Relaxed structures from a DFT study of the aqueous cleavage of the Si-O bond of SiF3-OSO2OH (a cluster model of SiO2 in sulfuric acid) by H3PO4; 3 further explicit waters

They can include metastable forms and fragments. Learned potentials proposed many of the starting structures.

The reactants' complex (3 F, 10 H, 11 O, 1 P, 1 S and 1 Si atoms, singlet), relaxed in B3LYP-D4 in a continuum of water:
27
pbc="F F F"
O -3.038 2.194 -1.562
S -2.483 1.19 -0.693
O -2.844 -0.179 -1.017
O -2.563 1.504 0.726
O -0.863 1.18 -0.996
Si 0.253 2.335 -1.125
F -0.094 3.332 -2.303
F 0.388 3.218 0.175
F 1.638 1.671 -1.472
O -0.236 -1.441 1.845
P 0.336 -0.126 2.261
O 1.195 -0.227 3.583
O -0.741 0.962 2.604
O 1.294 0.52 1.228
O 2.719 -0.985 -0.207
O 0.862 -1.699 -2.125
O -1.073 -2.082 -0.443
H 2.125 -1.296 -0.931
H -0.711 -1.82 0.494
H 0.767 -0.678 4.332
H -1.441 1.124 1.913
H 1.062 -2.457 -2.698
H 2.997 -1.787 0.263
H 0.674 -0.959 -2.727
H -0.324 -1.953 -1.12
H 1.889 -0.122 0.664
H -1.787 -1.42 -0.671

The products' complex (3 F, 10 H, 11 O, 1 P, 1 S and 1 Si atoms, singlet), relaxed in B3LYP-D4 in a continuum of water:
27
pbc="F F F"
O 0.912 0.471 2.616
S 1.141 1.527 1.615
O 1.648 2.756 2.174
O 2.311 1.007 0.675
O -0.035 1.702 0.75
Si 0.293 2.287 -2.259
F -1.21 2.474 -1.814
F 1.214 3.288 -1.46
F 0.366 2.749 -3.774
O 1.308 -1.089 -0.601
P 0.467 -0.749 -1.805
O -1.015 -0.908 -1.717
O 0.95 -1.537 -3.088
O 0.814 0.786 -2.153
O -2.076 0.141 0.319
O 0.482 -1.913 1.684
O -2.129 -1.979 1.889
H 0.743 -1.735 0.713
H 0.663 -1.026 2.147
H -1.324 0.745 0.618
H 1.916 -1.611 -3.192
H -1.713 -0.304 -0.546
H -2.63 -2.721 1.509
H 2.017 0.192 0.162
H -2.169 -0.604 0.989
H -2.427 -1.901 2.811
H -0.518 -2.046 1.735

An intermediate (3 F, 10 H, 11 O, 1 P, 1 S and 1 Si atoms, singlet), relaxed in B3LYP-D4 in a continuum of water:
27
pbc="F F F"
O -2.513 -0.602 -0.56
S -2.293 0.488 0.528
O -1.981 1.746 -0.131
O -3.458 0.474 1.362
O -1.036 0.056 1.256
Si -0.704 -0.869 2.818
F -1.245 0.418 3.633
F -0.364 -1.688 4.214
F -1.748 -2.002 2.327
O 3.14 -1.333 1.652
P 1.809 -0.693 1.101
O 1.961 0.734 0.712
O 1.35 -1.643 -0.044
O 0.887 -0.929 2.339
O -0.354 -0.968 -1.9
O 0.618 1.253 -3.138
O 0.561 2.249 -0.734
H 0.06 1.714 -3.787
H 3.911 -1.267 1.06
H 0.637 1.923 -1.692
H 0.697 -1.316 -0.746
H -1.677 -0.738 -1.146
H -0.438 -1.711 -2.52
H -0.037 -0.193 -2.432
H 1.49 1.159 -3.558
H -0.397 2.122 -0.476
H 1.126 1.613 -0.14

An intermediate (3 F, 10 H, 11 O, 1 P, 1 S and 1 Si atoms, singlet), relaxed in B3LYP-D4 in a continuum of water:
27
pbc="F F F"
O 1.61 -1.163 1.947
S 0.14 -1.094 1.901
O -0.375 -0.073 2.828
O -0.497 -2.394 2.104
O -0.243 -0.584 0.498
Si -0.406 -1.428 -1.104
F -0.669 -2.151 -2.568
F -1.66 -0.337 -1.405
F 0.739 -2.548 -0.667
O 2.923 0.929 -2.356
P 1.919 0.555 -1.22
O 2.764 -0.144 -0.13
O 0.805 -0.316 -1.777
O 1.399 1.922 -0.726
O -1.168 2.165 -0.517
O -1.672 -2.587 -0.302
O -1.403 2.115 2.031
H -2.602 -2.301 -0.344
H 3.448 0.197 -2.73
H 2.317 -0.541 0.696
H -1.507 1.318 -0.891
H -0.972 1.231 2.344
H -1.609 2.887 -0.995
H 0.392 2.072 -0.681
H -1.452 -2.749 0.654
H -1.337 2.168 1.004
H -0.886 2.852 2.406
